Relaxed structures from a DFT study of the coincidence interface of W(110) with N-terminated TiN(111)

They can include metastable forms and reference structures, such as a clean host or a free molecule. Learned potentials proposed many of the starting structures, and made any amorphous part.

A slab (N52Ti39W56), relaxed in r2SCAN with the first 26 atoms held:
147
Lattice="7.3182 2.5874 0 -1.8296 12.9369 0 0 0 28.6496" pbc="T T F"
Ti 1.454 0.862 21.428
Ti -0.094 3.45 21.428
Ti 2.862 3.45 21.428
Ti 5.817 3.45 21.428
Ti 1.314 6.037 21.428
Ti 4.269 6.037 21.428
Ti -0.235 8.625 21.428
Ti 2.721 8.625 21.428
Ti 5.676 8.625 21.428
Ti 1.173 11.212 21.428
Ti 4.128 11.212 21.428
Ti 2.58 13.799 21.428
Ti 5.536 13.799 21.428
N 0 0 22.65
N 1.407 2.587 22.65
N 4.363 2.587 22.65
N -0.141 5.175 22.65
N 2.815 5.175 22.65
N 5.77 5.175 22.65
N 1.267 7.762 22.65
N 4.222 7.762 22.65
N -0.281 10.35 22.65
N 2.674 10.35 22.65
N 5.629 10.35 22.65
N 1.126 12.937 22.65
N 4.081 12.937 22.65
W -0.241 2.703 7.019
W 2.498 2.707 7.02
W 5.238 2.715 7.017
W 1.598 5.276 7.031
W 4.336 5.286 7.022
W 0.679 7.855 7.011
W 3.427 7.859 7.02
W 6.172 7.857 7.027
W 2.503 10.446 6.997
W 5.253 10.443 7.006
W -0.247 10.455 7.001
W -1.168 13.061 7.007
W 1.578 13.055 7.005
W 4.324 13.053 7.001
W 3.41 11.746 9.14
W 0.66 11.751 9.137
W 5.232 14.344 9.148
W 1.571 1.415 9.179
W 0.693 3.998 9.206
W 3.421 4 9.203
W 6.151 4.003 9.186
W -0.221 6.581 9.182
W 2.528 6.583 9.194
W 5.273 6.586 9.201
W -1.157 9.161 9.15
W 1.594 9.161 9.156
W 4.348 9.165 9.167
W 2.483 14.346 9.163
W 5.239 2.681 11.437
W 0.683 7.888 11.429
W 3.445 7.896 11.443
W 6.189 7.913 11.447
W -0.284 10.445 11.382
W 2.469 10.441 11.366
W 5.241 10.465 11.412
W -1.181 13.045 11.387
W 1.542 13.039 11.374
W 4.284 13.038 11.36
W -0.222 2.703 11.484
W 2.524 2.675 11.485
W 1.612 5.323 11.46
W 4.354 5.31 11.474
W 3.276 11.737 13.535
W 0.771 4.04 13.626
W 3.462 4.059 13.608
W 0.575 11.745 13.581
W 5.127 14.367 13.578
W 6.125 4.045 13.668
W -0.204 6.7 13.709
W 2.618 6.698 13.724
W 5.4 6.7 13.718
W 1.479 9.24 13.685
W 4.287 9.266 13.705
W 5.994 11.814 13.665
W 1.44 1.337 13.763
W 2.343 14.247 13.752
N 4.487 12.783 14.935
N 0.039 10.186 15.007
N 2.884 10.209 15.042
N 7.231 2.793 15.088
N -0.26 5.114 15.119
N 1.28 7.631 15.085
N 4.154 7.671 15.108
N 5.737 10.207 15.074
N 0.967 13.14 15.074
N 4.28 2.765 15.164
N 2.76 5.199 15.233
N 1.353 2.728 15.257
N 5.72 5.261 15.281
Ti 2.684 12.138 16.274
Ti 4.014 14.669 16.313
Ti -0.104 1.739 16.406
Ti 2.872 1.754 16.386
Ti 4.257 4.307 16.444
Ti -0.306 12.11 16.359
Ti 5.662 12.063 16.432
Ti 1.31 4.31 16.476
Ti -0.171 6.854 16.479
Ti 2.761 6.851 16.49
Ti 5.7 6.872 16.507
Ti 1.306 9.479 16.458
Ti 4.225 9.465 16.472
N 1.207 11.238 17.546
N 1.431 0.874 17.602
N 5.79 3.448 17.62
N -0.194 8.622 17.621
N 2.748 8.624 17.647
N 4.15 11.227 17.571
N 2.574 13.821 17.559
N 5.554 13.817 17.552
N -0.123 3.447 17.679
N 2.828 3.457 17.659
N 1.305 6.033 17.678
N 4.248 6.032 17.684
N 5.681 8.624 17.669
Ti -0.272 10.359 18.838
Ti 2.69 10.376 18.843
Ti 1.142 12.936 18.804
Ti 4.092 12.947 18.787
Ti 5.485 15.513 18.83
Ti 1.393 2.596 18.878
Ti 4.362 2.585 18.855
Ti -0.156 5.195 18.883
Ti 2.794 5.194 18.891
Ti 5.752 5.195 18.896
Ti 1.272 7.774 18.859
Ti 4.208 7.783 18.873
Ti 5.651 10.356 18.858
N -0.06 1.707 20.04
N 2.901 1.715 20.03
N 1.225 9.51 20.033
N 4.173 9.508 20.049
N -0.331 12.077 20.011
N 2.629 12.085 20.014
N 5.589 12.091 20.024
N 4.026 14.658 20.018
N 1.349 4.299 20.064
N 4.304 4.294 20.051
N -0.192 6.91 20.065
N 2.762 6.9 20.072
N 5.714 6.889 20.068

A periodic cell (N52Ti39W83), relaxed in r2SCAN with the first 40 atoms held:
174
Lattice="7.3182 2.5874 0 -1.8296 12.9369 0 -1.0014 -1.0254 21.429" pbc="T T T"
W 6.712 2.389 0.59
W -0.881 7.352 0.618
W 1.928 7.353 0.634
W 4.755 7.374 0.642
W 3.67 9.944 0.635
W 2.972 12.622 0.648
W 0.318 12.709 0.589
W 0.244 4.811 0.661
W 3.036 4.831 0.685
W 0.995 10.018 0.743
W 5.624 12.568 0.746
W 1.139 2.3 0.752
W 3.92 2.282 0.76
W 5.755 4.889 0.806
Ti -0.593 3.529 19.326
Ti 3.816 6.136 19.307
Ti 0.893 6.17 19.296
Ti -0.59 8.698 19.313
Ti 2.336 8.727 19.263
Ti 5.276 8.752 19.276
Ti 3.778 11.281 19.344
Ti 2.371 3.548 19.356
Ti -2.149 11.239 19.403
Ti 0.824 11.266 19.375
Ti 1.041 0.898 19.468
Ti 4.048 0.95 19.55
Ti 5.377 3.429 19.607
N -2.055 7.803 20.517
N -0.628 10.275 20.532
N 2.313 10.326 20.487
N 0.978 7.902 20.642
N 3.753 12.804 20.64
N -0.226 -0.154 20.717
N -0.554 5.393 20.682
N 2.304 5.409 20.699
N 5.158 5.411 20.735
N 3.89 7.937 20.66
N 0.805 12.801 20.691
N 0.683 2.84 20.762
N 3.524 2.846 20.838
W 1.051 6.164 2.92
W 3.809 6.176 2.938
W 0.133 8.729 2.896
W 2.871 8.728 2.907
W 5.612 8.743 2.906
W 4.706 11.33 2.875
W -0.777 11.378 2.873
W 1.969 11.354 2.87
W 3.826 13.959 2.912
W 0.196 1.012 2.97
W 2.922 1.007 2.952
W 2.018 3.603 2.964
W 4.77 3.598 2.987
W 6.58 6.197 2.978
W -1.68 10.055 5.143
W 1.05 10.058 5.141
W 3.784 10.055 5.15
W 1.083 2.306 5.196
W 3.83 2.3 5.188
W 6.578 2.299 5.177
W 0.142 4.892 5.186
W 2.894 4.892 5.19
W 5.65 4.895 5.197
W -0.794 7.469 5.157
W 1.957 7.47 5.166
W 4.706 7.475 5.179
W 0.171 12.642 5.166
W 2.91 12.641 5.159
W 0.17 1.012 7.411
W 2.915 1.004 7.409
W -0.765 3.601 7.417
W 1.99 3.602 7.412
W 4.739 3.601 7.412
W 1.048 6.178 7.41
W 3.799 6.184 7.414
W 0.137 8.751 7.389
W 2.874 8.755 7.39
W 5.617 8.76 7.401
W 4.72 11.345 7.402
W -0.751 11.354 7.387
W 1.985 11.351 7.395
W 3.827 13.941 7.394
W 1.135 2.327 9.648
W 3.887 2.339 9.639
W 6.631 2.342 9.637
W 1.027 10.04 9.607
W 3.748 10.032 9.632
W -1.683 10.061 9.623
W 0.152 4.872 9.675
W 2.926 4.883 9.67
W 5.694 4.899 9.662
W -0.83 7.443 9.652
W 1.923 7.445 9.664
W 4.691 7.451 9.672
W 0.214 12.687 9.654
W 2.929 12.671 9.66
W -0.5 3.447 11.94
W 2.401 3.441 11.947
W 3.931 6.048 11.931
W 1.047 6.073 11.914
W -0.394 8.715 11.95
W 2.571 8.713 11.911
W 5.482 8.686 11.901
W 0.963 0.864 11.982
W 5.324 3.434 11.961
W -2.226 11.237 11.986
W 0.825 11.232 11.99
W 3.899 11.265 11.989
W 2.1 13.824 11.991
N -0.446 5.209 13.214
N 2.456 5.192 13.238
N 1.028 7.841 13.175
N 3.962 7.821 13.192
N 5.376 10.45 13.177
N -0.689 10.484 13.224
N 2.349 10.48 13.19
N -0.481 0.062 13.28
N 0.966 2.607 13.269
N 3.888 2.629 13.28
N 5.368 5.179 13.255
N 0.655 13.022 13.274
N 3.626 13.053 13.257
Ti -0.538 6.983 14.44
Ti 0.846 9.594 14.448
Ti 3.812 9.59 14.437
Ti 0.977 4.344 14.526
Ti 5.362 6.941 14.491
Ti 2.423 6.97 14.466
Ti -2.123 9.591 14.486
Ti 2.227 12.176 14.529
Ti -0.446 1.767 14.571
Ti 2.495 1.779 14.581
Ti 5.447 1.798 14.565
Ti 3.918 4.349 14.55
Ti -0.743 12.169 14.55
N -0.597 8.702 15.637
N 2.359 8.696 15.63
N 5.309 8.692 15.633
N 3.997 0.936 15.747
N -0.501 3.499 15.714
N 2.454 3.503 15.741
N 0.933 6.101 15.65
N 3.879 6.088 15.683
N -2.189 11.289 15.723
N 0.783 11.295 15.691
N 3.755 11.292 15.66
N 1.032 0.92 15.761
N 5.396 3.499 15.754
Ti -0.535 5.232 16.933
Ti 2.394 5.243 16.933
Ti 0.898 7.825 16.89
Ti 3.847 7.814 16.907
Ti -0.659 10.402 16.913
Ti 2.308 10.399 16.877
Ti 5.266 10.416 16.884
Ti 3.674 12.988 16.944
Ti -0.425 0.06 17.02
Ti 0.979 2.642 16.964
Ti 3.94 2.635 17.035
Ti 5.343 5.222 16.96
Ti 0.716 13.002 16.981
N -0.572 6.982 18.089
N 2.37 6.981 18.106
N 5.301 6.978 18.137
N -2.107 9.544 18.126
N 0.849 9.56 18.095
N 3.8 9.565 18.081
N 0.916 4.39 18.174
N 3.9 4.362 18.243
N -0.717 12.128 18.204
N 2.245 12.148 18.18
N -0.488 1.757 18.28
N 2.487 1.768 18.276
N 5.454 1.769 18.263

A periodic cell (N52Ti39W82), relaxed in r2SCAN with the first 40 atoms held:
173
Lattice="7.3182 2.5874 0 -1.8296 12.9369 0 -1.0014 -1.0254 21.429" pbc="T T T"
W 6.712 2.389 0.59
W -0.881 7.352 0.618
W 1.928 7.353 0.634
W 4.755 7.374 0.642
W 3.67 9.944 0.635
W 2.972 12.622 0.648
W 0.318 12.709 0.589
W 0.244 4.811 0.661
W 3.036 4.831 0.685
W 0.995 10.018 0.743
W 5.624 12.568 0.746
W 1.139 2.3 0.752
W 3.92 2.282 0.76
W 5.755 4.889 0.806
Ti -0.593 3.529 19.326
Ti 3.816 6.136 19.307
Ti 0.893 6.17 19.296
Ti -0.59 8.698 19.313
Ti 2.336 8.727 19.263
Ti 5.276 8.752 19.276
Ti 3.778 11.281 19.344
Ti 2.371 3.548 19.356
Ti -2.149 11.239 19.403
Ti 0.824 11.266 19.375
Ti 1.041 0.898 19.468
Ti 4.048 0.95 19.55
Ti 5.377 3.429 19.607
N -2.055 7.803 20.517
N -0.628 10.275 20.532
N 2.313 10.326 20.487
N 0.978 7.902 20.642
N 3.753 12.804 20.64
N -0.226 -0.154 20.717
N -0.554 5.393 20.682
N 2.304 5.409 20.699
N 5.158 5.411 20.735
N 3.89 7.937 20.66
N 0.805 12.801 20.691
N 0.683 2.84 20.762
N 3.524 2.846 20.838
W 1.064 6.165 2.927
W 3.822 6.177 2.943
W 0.144 8.731 2.904
W 2.882 8.73 2.913
W 5.623 8.745 2.912
W 4.718 11.33 2.885
W -0.766 11.375 2.883
W 1.982 11.353 2.877
W 3.837 13.957 2.919
W 0.207 1.01 2.974
W 2.934 1.004 2.958
W 2.03 3.601 2.968
W 4.781 3.595 2.992
W 6.592 6.196 2.983
W 1.104 2.302 5.204
W 3.852 2.297 5.199
W 6.597 2.294 5.191
W 0.161 4.892 5.192
W 2.915 4.891 5.197
W 5.671 4.893 5.204
W -0.773 7.47 5.169
W 1.979 7.471 5.174
W 4.722 7.478 5.192
W -1.66 10.052 5.157
W 1.076 10.055 5.158
W 3.807 10.055 5.169
W 0.192 12.64 5.176
W 2.931 12.638 5.175
W 0.198 1.006 7.422
W 2.947 0.996 7.426
W -0.737 3.601 7.425
W 2.016 3.599 7.419
W 4.768 3.599 7.42
W 1.081 6.179 7.413
W 3.828 6.187 7.422
W 0.166 8.756 7.401
W 2.911 8.778 7.437
W 5.647 8.761 7.421
W 4.746 11.343 7.434
W -0.723 11.35 7.405
W 2.012 11.355 7.418
W 3.857 13.931 7.418
W 3.915 2.34 9.648
W 1.075 10.037 9.646
W 1.168 2.32 9.659
W 6.657 2.34 9.654
W 0.183 4.867 9.687
W 2.954 4.879 9.674
W 5.724 4.899 9.666
W -0.792 7.433 9.659
W 1.961 7.436 9.666
W 4.726 7.454 9.691
W -1.651 10.069 9.664
W 3.801 10.054 9.716
W 0.246 12.68 9.673
W 2.963 12.657 9.727
W -0.495 3.457 11.944
W 3.927 6.041 11.921
W 1.069 6.1 11.912
W 2.579 8.72 11.894
W 0.914 0.862 11.974
W 2.403 3.44 11.954
W 5.314 3.457 11.966
W -0.56 8.633 11.994
W 5.464 8.707 11.957
W 0.879 11.216 12.017
W 2.066 13.827 12
W 5.07 13.805 12.002
N -0.443 5.206 13.221
N 2.455 5.203 13.24
N 3.936 7.806 13.194
N 0.96 7.863 13.161
N 2.303 10.415 13.207
N 5.31 10.43 13.216
N -0.685 10.489 13.189
N -0.499 0.072 13.289
N 0.968 2.61 13.274
N 3.888 2.643 13.297
N 5.365 5.195 13.26
N 0.62 13.035 13.271
N 3.621 13.085 13.266
Ti 3.797 9.636 14.348
Ti -0.536 6.95 14.438
Ti 0.788 9.588 14.444
Ti 2.257 12.134 14.407
Ti 5.154 12.126 14.351
Ti 5.435 1.807 14.544
Ti 0.971 4.347 14.527
Ti 5.349 6.944 14.497
Ti 2.387 6.99 14.46
Ti -0.444 1.764 14.573
Ti 2.496 1.774 14.587
Ti 3.913 4.355 14.56
Ti -0.748 12.166 14.552
N -0.635 8.691 15.64
N 2.342 8.703 15.615
N 5.292 8.694 15.631
N 3.739 11.294 15.636
N 3.995 0.922 15.728
N -0.509 3.503 15.714
N 2.452 3.503 15.743
N 0.941 6.095 15.669
N 3.867 6.099 15.684
N -2.199 11.271 15.696
N 0.78 11.288 15.669
N 1.027 0.915 15.758
N 5.392 3.51 15.766
Ti -0.533 5.238 16.931
Ti 2.395 5.244 16.934
Ti 0.889 7.821 16.893
Ti 3.843 7.823 16.901
Ti -0.677 10.396 16.913
Ti 2.288 10.389 16.874
Ti 5.258 10.412 16.878
Ti 3.665 12.998 16.939
Ti -0.429 0.068 17.021
Ti 0.979 2.636 16.963
Ti 3.935 2.646 17.043
Ti 5.343 5.222 16.97
Ti 0.712 12.99 16.967
N -0.58 6.983 18.087
N 2.367 6.982 18.106
N 5.299 6.984 18.136
N -2.119 9.542 18.121
N 0.839 9.56 18.09
N 3.792 9.57 18.075
N 0.917 4.389 18.176
N 3.899 4.366 18.245
N -0.719 12.125 18.2
N 2.243 12.145 18.172
N -0.489 1.759 18.284
N 2.488 1.763 18.272
N 5.454 1.767 18.259

A periodic cell (N52Ti39W82), relaxed in r2SCAN with the first 40 atoms held:
173
Lattice="7.3182 2.5874 0 -1.8296 12.9369 0 -1.0014 -1.0254 21.429" pbc="T T T"
W 6.712 2.389 0.59
W -0.881 7.352 0.618
W 1.928 7.353 0.634
W 4.755 7.374 0.642
W 3.67 9.944 0.635
W 2.972 12.622 0.648
W 0.318 12.709 0.589
W 0.244 4.811 0.661
W 3.036 4.831 0.685
W 0.995 10.018 0.743
W 5.624 12.568 0.746
W 1.139 2.3 0.752
W 3.92 2.282 0.76
W 5.755 4.889 0.806
Ti -0.593 3.529 19.326
Ti 3.816 6.136 19.307
Ti 0.893 6.17 19.296
Ti -0.59 8.698 19.313
Ti 2.336 8.727 19.263
Ti 5.276 8.752 19.276
Ti 3.778 11.281 19.344
Ti 2.371 3.548 19.356
Ti -2.149 11.239 19.403
Ti 0.824 11.266 19.375
Ti 1.041 0.898 19.468
Ti 4.048 0.95 19.55
Ti 5.377 3.429 19.607
N -2.055 7.803 20.517
N -0.628 10.275 20.532
N 2.313 10.326 20.487
N 0.978 7.902 20.642
N 3.753 12.804 20.64
N -0.226 -0.154 20.717
N -0.554 5.393 20.682
N 2.304 5.409 20.699
N 5.158 5.411 20.735
N 3.89 7.937 20.66
N 0.805 12.801 20.691
N 0.683 2.84 20.762
N 3.524 2.846 20.838
W 1.062 6.163 2.925
W 3.82 6.176 2.945
W 0.143 8.727 2.904
W 2.882 8.726 2.914
W 5.623 8.739 2.914
W 4.715 11.327 2.88
W -0.767 11.375 2.877
W 1.979 11.351 2.876
W 3.837 13.957 2.917
W 0.209 1.012 2.975
W 2.933 1.005 2.956
W 2.03 3.603 2.97
W 4.782 3.596 2.992
W 6.591 6.197 2.983
W 1.071 10.051 5.15
W 1.101 2.305 5.204
W 3.851 2.299 5.194
W 6.598 2.295 5.183
W 0.163 4.892 5.203
W 2.915 4.891 5.196
W 5.671 4.894 5.205
W -0.774 7.465 5.165
W 1.976 7.464 5.183
W 4.728 7.471 5.193
W -1.66 10.05 5.152
W 3.806 10.049 5.159
W 0.191 12.638 5.172
W 2.929 12.636 5.166
W 0.202 1.011 7.42
W 2.943 1.002 7.416
W 2.025 3.599 7.424
W 4.771 3.602 7.418
W 1.074 6.169 7.432
W 3.831 6.178 7.433
W 0.159 8.743 7.407
W 2.896 8.74 7.418
W 5.643 8.754 7.426
W -0.722 11.346 7.397
W 2.012 11.342 7.405
W 4.745 11.337 7.411
W 3.855 13.936 7.401
W -0.726 3.606 7.45
W 3.926 2.326 9.646
W 6.665 2.341 9.637
W 1.052 10.022 9.631
W 3.775 10.016 9.639
W -1.653 10.06 9.642
W 1.177 2.331 9.665
W 0.21 4.877 9.741
W 2.959 4.88 9.679
W 5.735 4.889 9.676
W -0.796 7.423 9.674
W 1.943 7.41 9.712
W 4.731 7.442 9.7
W 0.247 12.684 9.654
W 2.966 12.673 9.662
W -0.53 3.458 11.949
W 2.568 8.708 11.908
W 5.49 8.699 11.937
W 0.928 0.861 11.974
W 5.307 3.443 11.958
W 2.398 3.468 11.958
W 3.887 6.031 11.951
W -0.404 8.697 11.98
W 0.787 11.245 11.991
W 3.835 11.25 11.987
W 2.069 13.831 11.997
W 5.058 13.83 11.988
N -0.526 5.182 13.24
N 2.459 5.194 13.245
N 3.919 7.822 13.199
N 0.993 7.914 13.207
N -0.722 10.484 13.226
N 2.306 10.5 13.216
N 5.331 10.472 13.172
N -0.502 0.067 13.286
N 0.952 2.601 13.258
N 3.886 2.619 13.29
N 5.355 5.173 13.269
N 0.624 13.029 13.279
N 3.608 13.048 13.263
Ti 2.328 6.97 14.343
Ti 0.956 4.419 14.37
Ti -0.538 6.946 14.353
Ti 3.786 9.601 14.449
Ti 3.899 4.353 14.521
Ti 5.304 6.944 14.471
Ti 0.821 9.619 14.451
Ti 2.211 12.186 14.541
Ti 5.178 12.181 14.498
Ti -0.467 1.78 14.581
Ti 2.476 1.783 14.593
Ti 5.427 1.807 14.57
Ti -0.761 12.173 14.554
N 0.916 6.099 15.628
N -0.608 8.695 15.625
N 2.344 8.692 15.625
N 5.293 8.692 15.618
N -0.519 3.514 15.691
N 2.426 3.515 15.719
N 3.845 6.077 15.679
N -2.201 11.289 15.728
N 0.769 11.314 15.71
N 3.739 11.293 15.667
N 1.018 0.929 15.764
N 3.982 0.949 15.754
N 5.393 3.502 15.768
Ti -0.55 5.223 16.919
Ti 2.386 5.238 16.925
Ti 0.888 7.827 16.878
Ti 3.831 7.801 16.895
Ti -0.669 10.416 16.928
Ti 2.297 10.401 16.883
Ti 5.257 10.413 16.881
Ti 3.661 12.988 16.941
Ti -0.429 0.065 17.023
Ti 3.941 2.636 17.04
Ti 0.969 2.654 16.965
Ti 5.331 5.208 16.984
Ti 0.705 13.011 16.983
N -0.576 6.978 18.081
N 2.358 6.977 18.1
N 5.292 6.976 18.127
N -2.113 9.542 18.127
N 0.842 9.557 18.093
N 3.793 9.561 18.077
N 0.908 4.394 18.168
N 3.888 4.361 18.241
N -0.72 12.132 18.212
N 2.239 12.152 18.185
N -0.491 1.76 18.282
N 2.483 1.776 18.277
N 5.456 1.769 18.266

A periodic cell (N52Ti39W82), relaxed in r2SCAN with the first 40 atoms held:
173
Lattice="7.3182 2.5874 0 -1.8296 12.9369 0 -1.0014 -1.0254 21.429" pbc="T T T"
W 6.712 2.389 0.59
W -0.881 7.352 0.618
W 1.928 7.353 0.634
W 4.755 7.374 0.642
W 3.67 9.944 0.635
W 2.972 12.622 0.648
W 0.318 12.709 0.589
W 0.244 4.811 0.661
W 3.036 4.831 0.685
W 0.995 10.018 0.743
W 5.624 12.568 0.746
W 1.139 2.3 0.752
W 3.92 2.282 0.76
W 5.755 4.889 0.806
Ti -0.593 3.529 19.326
Ti 3.816 6.136 19.307
Ti 0.893 6.17 19.296
Ti -0.59 8.698 19.313
Ti 2.336 8.727 19.263
Ti 5.276 8.752 19.276
Ti 3.778 11.281 19.344
Ti 2.371 3.548 19.356
Ti -2.149 11.239 19.403
Ti 0.824 11.266 19.375
Ti 1.041 0.898 19.468
Ti 4.048 0.95 19.55
Ti 5.377 3.429 19.607
N -2.055 7.803 20.517
N -0.628 10.275 20.532
N 2.313 10.326 20.487
N 0.978 7.902 20.642
N 3.753 12.804 20.64
N -0.226 -0.154 20.717
N -0.554 5.393 20.682
N 2.304 5.409 20.699
N 5.158 5.411 20.735
N 3.89 7.937 20.66
N 0.805 12.801 20.691
N 0.683 2.84 20.762
N 3.524 2.846 20.838
W 1.036 6.161 2.924
W 3.794 6.172 2.944
W 0.118 8.727 2.901
W 2.856 8.727 2.913
W 5.597 8.74 2.911
W 4.691 11.329 2.878
W -0.795 11.375 2.881
W 1.953 11.352 2.875
W 3.808 13.956 2.923
W 0.177 1.008 2.98
W 2.904 1.005 2.962
W 2.002 3.599 2.97
W 4.753 3.595 2.994
W 6.564 6.193 2.984
W 1.051 2.296 5.209
W 3.795 2.288 5.207
W 6.542 2.29 5.194
W 0.116 4.882 5.195
W 2.868 4.88 5.201
W 5.616 4.882 5.21
W -0.823 7.463 5.164
W 1.929 7.462 5.174
W 4.679 7.466 5.189
W 3.753 10.049 5.158
W 1.018 10.052 5.153
W 0.14 12.633 5.179
W 2.876 12.635 5.174
W 5.606 12.636 5.157
W 0.124 0.996 7.427
W 2.868 0.993 7.43
W -0.805 3.586 7.427
W 1.951 3.582 7.437
W 1.012 6.165 7.416
W 3.764 6.17 7.423
W 0.094 8.74 7.4
W 2.833 8.745 7.398
W 5.581 8.751 7.409
W -0.806 11.341 7.405
W 1.938 11.345 7.422
W 4.668 11.336 7.42
W 3.771 13.92 7.429
W 4.695 3.568 7.452
W -1.774 10.021 9.641
W 0.954 10.014 9.628
W 3.697 10.004 9.642
W 0.116 12.632 9.647
W 1.093 2.308 9.679
W 3.814 2.283 9.733
W 6.532 2.311 9.688
W 0.12 4.866 9.677
W 2.889 4.877 9.674
W 5.652 4.9 9.67
W -0.869 7.432 9.669
W 1.888 7.431 9.671
W 4.663 7.445 9.678
W 2.841 12.634 9.726
W -0.513 3.442 11.943
W 1.048 6.057 11.922
W 3.933 6.059 11.937
W 2.583 8.692 11.895
W 5.49 8.686 11.909
W 1.087 0.832 12.005
W 2.396 3.492 11.972
W 5.336 3.453 11.994
W -0.357 8.742 11.957
W -2.186 11.207 12.02
W 0.894 11.26 11.983
W 3.94 11.279 11.986
N -0.427 0.098 13.24
N -0.437 5.211 13.227
N 1.045 7.84 13.184
N 3.976 7.829 13.207
N 5.4 10.444 13.191
N -0.638 10.481 13.22
N 2.4 10.46 13.177
N 0.973 2.621 13.26
N 3.913 2.703 13.3
N 2.468 5.231 13.271
N 5.377 5.208 13.272
N 0.706 13.013 13.255
N 3.736 13.011 13.291
Ti 2.561 1.761 14.446
Ti 5.433 1.787 14.422
Ti 2.263 12.236 14.415
Ti 0.995 4.346 14.541
Ti 3.936 4.371 14.546
Ti 5.382 6.945 14.508
Ti -0.513 6.983 14.45
Ti 2.44 6.987 14.483
Ti -2.077 9.586 14.49
Ti 0.873 9.615 14.454
Ti 3.835 9.6 14.462
Ti -0.729 12.157 14.523
Ti -0.416 1.773 14.584
N 2.373 8.71 15.639
N 5.324 8.701 15.644
N 1.065 0.92 15.731
N 4.02 0.943 15.708
N -0.485 3.497 15.718
N 2.473 3.495 15.725
N 5.415 3.492 15.728
N 0.952 6.102 15.661
N 3.893 6.107 15.705
N -0.558 8.703 15.653
N -2.185 11.292 15.717
N 0.81 11.312 15.669
N 3.773 11.306 15.656
Ti -0.524 5.229 16.932
Ti 2.409 5.251 16.943
Ti 0.912 7.832 16.896
Ti 3.856 7.822 16.917
Ti -0.639 10.405 16.921
Ti 2.322 10.416 16.871
Ti 5.288 10.425 16.892
Ti 3.694 12.992 16.936
Ti -0.42 0.055 17.016
Ti 0.999 2.639 16.959
Ti 3.952 2.641 17.022
Ti 5.362 5.226 16.967
Ti 0.723 13.002 16.97
N -0.561 6.981 18.095
N 2.378 6.985 18.113
N 5.307 6.982 18.143
N -2.101 9.55 18.124
N 0.861 9.565 18.098
N 3.808 9.575 18.083
N 0.924 4.389 18.174
N 3.907 4.361 18.239
N -0.711 12.133 18.195
N 2.25 12.157 18.172
N -0.479 1.754 18.274
N 2.496 1.769 18.268
N 5.458 1.769 18.256
